Relaxed structures: Im-3m Nb(110) on P63/m Nb3S4(10-10)

4 cells of Nb(110) on 1 of Nb3S4(10-10), with [001] along [0001]; the film is strained by +2.9% and +2.8% in the plane and −4.2% along its normal. The learned potential PET-MAD placed the film on the substrate, for up to three pairs of terminations. DFT then relaxed up to 6 Å on each side of the interface, with the rest of the substrate held and the rest of the film rigid, and the same atoms of each slab alone.

The strained slab of Im-3m Nb(110) alone (Nb20), relaxed in r2SCAN+rVV10:
20
Lattice="3.3848 0 0 0 9.5864 0 0 0 22.4" pbc="T T F"
Nb 0.83 0.703 6.832
Nb 2.522 3.094 6.831
Nb 0.829 5.497 6.831
Nb 2.522 7.889 6.831
Nb 2.528 0.701 8.971
Nb 0.835 3.097 8.971
Nb 2.528 5.494 8.97
Nb 0.836 7.89 8.971
Nb 0.843 0.699 11.2
Nb 2.535 3.096 11.2
Nb 0.843 5.493 11.2
Nb 2.535 7.889 11.2
Nb 2.533 0.701 13.467
Nb 0.841 3.098 13.467
Nb 2.533 5.494 13.467
Nb 0.841 7.891 13.467
Nb 0.834 0.703 15.605
Nb 2.526 3.1 15.605
Nb 0.834 5.496 15.605
Nb 2.526 7.893 15.605

The interface (Nb32S16), relaxed in r2SCAN+rVV10:
48
Lattice="3.3848 0 0 0 9.5864 0 0 0 40.32" pbc="T T F"
S 2.54 1.791 7.228
S 0.848 4.769 7.505
S 0.848 8.278 7.722
Nb 2.542 6.546 8.143
Nb 0.848 1.137 8.851
Nb 2.536 3.453 9.014
Nb 0.847 7.574 10.144
S 2.539 5.769 10.404
S 2.537 9.514 10.396
S 0.844 2.796 10.682
Nb 0.846 0.68 12.229
S 0.846 7.823 12.687
S 2.539 1.763 13.641
Nb 2.539 8.906 14.1
S 2.539 6.722 15.55
S 0.846 0 15.931
S 0.846 3.691 16.027
Nb 2.539 1.927 16.258
Nb 0.848 6.046 17.2
Nb 2.544 8.325 17.461
Nb 0.836 2.841 18.35
S 2.529 1.084 18.6
S 2.544 4.794 18.74
S 0.855 7.644 19.122
Nb 0.857 5.482 20.583
S 0.771 2.911 20.908
Nb 2.449 4.02 22.242
S 2.642 6.636 22.187
Nb 0.997 5.888 24.056
Nb 1.193 1.027 24.23
Nb 2.712 8.337 24.192
Nb 3.005 3.401 24.588
Nb 2.804 5.935 26.443
Nb 1.114 8.271 26.441
Nb 2.869 1.016 26.475
Nb 1.201 3.494 26.603
Nb 1.174 1.102 28.711
Nb 2.866 3.498 28.711
Nb 1.174 5.895 28.711
Nb 2.866 8.292 28.711
Nb 2.864 1.103 30.978
Nb 1.172 3.5 30.978
Nb 2.864 5.897 30.978
Nb 1.172 8.293 30.978
Nb 1.165 1.105 33.117
Nb 2.857 3.502 33.117
Nb 1.165 5.899 33.117
Nb 2.857 8.295 33.117
